Relaxed surfaces of TaAs2 (C2/m)

Miller indices refer to the conventional cell with roughly a = 9.4 Å, b = 3.4 Å, c = 7.8 Å, beta = 119.8°. A slab's termination, or an adsorbate's site, needn't be the most stable one. Unless it was free, the lattice is the bulk crystal's, which may come from another functional.

A (20-1) slab (8 As and 4 Ta atoms), relaxed in RPBE:
12
Lattice="3.4432 0 0 1.7216 6.8987 0 0 0 22.3948" pbc="T T F"
As 3.443 1.057 7.404
As 1.722 4.132 7.668
Ta 3.443 6.105 8.347
Ta 1.722 1.947 9.378
As 3.443 3.942 9.868
As 1.722 6.896 10.279
As 1.721 1.723 12.116
As 3.443 4.677 12.526
Ta 1.722 6.672 13.016
Ta 3.443 2.514 14.048
As 1.721 4.487 14.727
As 1.722 0.664 14.991

A (20-1) slab with C added as an adsorbate (16 As, 1 C and 8 Ta atoms), relaxed in RPBE with the first 12 atoms held:
25
Lattice="6.8864 0 0 1.7216 6.8987 0 0 0 22.3948" pbc="T T F"
As 3.443 1.057 6.154
As 6.886 1.057 6.154
As 1.722 4.132 6.418
As 5.165 4.132 6.418
Ta 3.443 6.105 7.097
Ta 6.887 6.105 7.097
Ta 1.722 1.947 8.128
Ta 5.165 1.947 8.128
As 3.443 3.942 8.618
As 6.886 3.942 8.618
As 1.722 6.896 9.029
As 5.165 6.896 9.029
As 5.164 1.661 10.802
As 1.722 1.716 10.861
As 6.869 4.663 11.221
As 3.428 4.675 11.258
Ta 1.682 6.646 11.764
Ta 5.189 6.667 11.755
Ta 3.468 2.517 12.816
Ta 6.871 2.519 12.793
As 5.165 4.466 13.456
As 5.19 0.62 13.738
As 1.693 0.356 13.826
C 1.728 2.307 14.028
As 1.654 4.191 14.282

A (20-1) slab with C added as an adsorbate (16 As, 1 C and 8 Ta atoms), relaxed in RPBE with the first 12 atoms held:
25
Lattice="6.8864 0 0 1.7216 6.8987 0 0 0 22.3948" pbc="T T F"
As 3.443 1.057 6.154
As 6.886 1.057 6.154
As 1.722 4.132 6.418
As 5.165 4.132 6.418
Ta 3.443 6.105 7.097
Ta 6.887 6.105 7.097
Ta 1.722 1.947 8.128
Ta 5.165 1.947 8.128
As 3.443 3.942 8.618
As 6.886 3.942 8.618
As 1.722 6.896 9.029
As 5.165 6.896 9.029
As 1.71 1.66 10.87
As 5.175 1.666 10.877
As 6.887 4.624 11.144
As 3.443 4.65 11.14
Ta 1.726 6.62 11.759
Ta 5.158 6.618 11.782
Ta 3.442 2.526 12.808
Ta 6.884 2.581 12.855
As 5.202 0.64 13.729
As 1.678 0.661 13.716
As 1.739 4.524 13.723
As 5.139 4.516 13.727
C 3.438 3.868 14.356

A (20-1) slab (16 As and 8 Ta atoms), relaxed in RPBE with the first 12 atoms held:
24
Lattice="6.8864 0 0 1.7216 6.8987 0 0 0 22.3948" pbc="T T F"
As 3.443 1.057 6.154
As 6.886 1.057 6.154
As 1.722 4.132 6.418
As 5.165 4.132 6.418
Ta 3.443 6.105 7.097
Ta 6.887 6.105 7.097
Ta 1.722 1.947 8.128
Ta 5.165 1.947 8.128
As 3.443 3.942 8.618
As 6.886 3.942 8.618
As 1.722 6.896 9.029
As 5.165 6.896 9.029
As 1.72 1.726 10.867
As 5.162 1.726 10.867
As 3.444 4.678 11.277
As 6.888 4.678 11.277
Ta 1.72 6.674 11.766
Ta 5.163 6.674 11.767
Ta 3.441 2.517 12.801
Ta 6.885 2.517 12.8
As 1.717 4.491 13.479
As 5.161 4.49 13.479
As 1.721 0.665 13.74
As 5.165 0.665 13.74

A (20-1) slab with H added as an adsorbate (16 As, 1 H and 8 Ta atoms), relaxed in RPBE with the first 12 atoms held:
25
Lattice="6.8864 0 0 1.7216 6.8987 0 0 0 22.3948" pbc="T T F"
As 3.443 1.057 6.154
As 6.886 1.057 6.154
As 1.722 4.132 6.418
As 5.165 4.132 6.418
Ta 3.443 6.105 7.097
Ta 6.887 6.105 7.097
Ta 1.722 1.947 8.128
Ta 5.165 1.947 8.128
As 3.443 3.942 8.618
As 6.886 3.942 8.618
As 1.722 6.896 9.029
As 5.165 6.896 9.029
As 1.714 1.729 10.872
As 5.158 1.718 10.855
As 3.445 4.672 11.208
As 6.881 4.674 11.217
Ta 1.699 6.643 11.767
Ta 5.175 6.658 11.765
Ta 3.47 2.539 12.784
Ta 6.844 2.534 12.785
As 1.7 4.464 13.47
As 5.158 4.478 13.474
As 1.716 0.667 13.646
As 5.159 0.672 13.779
H 1.717 0.045 15.044

A (20-1) slab with H added as an adsorbate (16 As, 1 H and 8 Ta atoms), relaxed in RPBE with the first 12 atoms held:
25
Lattice="6.8864 0 0 1.7216 6.8987 0 0 0 22.3948" pbc="T T F"
As 3.443 1.057 6.154
As 6.886 1.057 6.154
As 1.722 4.132 6.418
As 5.165 4.132 6.418
Ta 3.443 6.105 7.097
Ta 6.887 6.105 7.097
Ta 1.722 1.947 8.128
Ta 5.165 1.947 8.128
As 3.443 3.942 8.618
As 6.886 3.942 8.618
As 1.722 6.896 9.029
As 5.165 6.896 9.029
As 1.708 1.713 10.876
As 5.173 1.724 10.879
As 6.889 4.717 11.242
As 3.432 4.674 11.3
Ta 5.163 6.681 11.739
Ta 1.72 6.705 11.81
Ta 3.436 2.501 12.815
Ta 6.888 2.57 12.821
As 1.748 4.512 13.435
As 5.146 4.524 13.407
As 5.125 0.662 13.748
As 1.758 0.658 13.755
H 6.901 2.505 14.616

A (20-1) slab with N added as an adsorbate (16 As, 1 N and 8 Ta atoms), relaxed in RPBE with the first 12 atoms held:
25
Lattice="6.8864 0 0 1.7216 6.8987 0 0 0 22.3948" pbc="T T F"
As 3.443 1.057 6.154
As 6.886 1.057 6.154
As 1.722 4.132 6.418
As 5.165 4.132 6.418
Ta 3.443 6.105 7.097
Ta 6.887 6.105 7.097
Ta 1.722 1.947 8.128
Ta 5.165 1.947 8.128
As 3.443 3.942 8.618
As 6.886 3.942 8.618
As 1.722 6.896 9.029
As 5.165 6.896 9.029
As 1.742 1.71 10.882
As 5.141 1.706 10.865
As 6.893 4.634 11.287
As 3.433 4.659 11.322
Ta 1.678 6.718 11.718
Ta 5.211 6.65 11.776
Ta 3.334 2.489 12.898
Ta 7 2.467 12.911
As 1.684 4.695 13.413
As 5.194 4.427 13.483
As 1.729 0.171 13.832
As 5.164 0.659 13.783
N 1.728 2.088 14.088

A (20-1) slab with N added as an adsorbate (16 As, 1 N and 8 Ta atoms), relaxed in RPBE with the first 12 atoms held:
25
Lattice="6.8864 0 0 1.7216 6.8987 0 0 0 22.3948" pbc="T T F"
As 3.443 1.057 6.154
As 6.886 1.057 6.154
As 1.722 4.132 6.418
As 5.165 4.132 6.418
Ta 3.443 6.105 7.097
Ta 6.887 6.105 7.097
Ta 1.722 1.947 8.128
Ta 5.165 1.947 8.128
As 3.443 3.942 8.618
As 6.886 3.942 8.618
As 1.722 6.896 9.029
As 5.165 6.896 9.029
As 5.167 1.702 10.844
As 1.734 1.68 10.88
As 3.404 4.639 11.198
As 6.899 4.64 11.282
Ta 1.693 6.663 11.734
Ta 5.166 6.644 11.755
Ta 7.042 2.507 12.913
Ta 3.377 2.59 12.869
As 5.235 4.465 13.452
As 5.14 0.718 13.717
As 1.66 0.261 13.768
N 1.803 3.339 13.831
As 1.529 5.259 14.122

A (20-1) slab with N added as an adsorbate (16 As, 1 N and 8 Ta atoms), relaxed in RPBE with the first 12 atoms held:
25
Lattice="6.8864 0 0 1.7216 6.8987 0 0 0 22.3948" pbc="T T F"
As 3.443 1.057 6.154
As 6.886 1.057 6.154
As 1.722 4.132 6.418
As 5.165 4.132 6.418
Ta 3.443 6.105 7.097
Ta 6.887 6.105 7.097
Ta 1.722 1.947 8.128
Ta 5.165 1.947 8.128
As 3.443 3.942 8.618
As 6.886 3.942 8.618
As 1.722 6.896 9.029
As 5.165 6.896 9.029
As 1.718 1.684 10.866
As 5.163 1.683 10.871
As 6.88 4.641 11.193
As 3.446 4.681 11.165
Ta 1.735 6.65 11.766
Ta 5.15 6.641 11.775
Ta 3.439 2.564 12.831
Ta 6.875 2.578 12.849
As 1.693 0.69 13.72
As 5.186 0.687 13.744
As 1.714 4.566 13.684
As 5.145 4.56 13.704
N 3.423 3.886 14.337
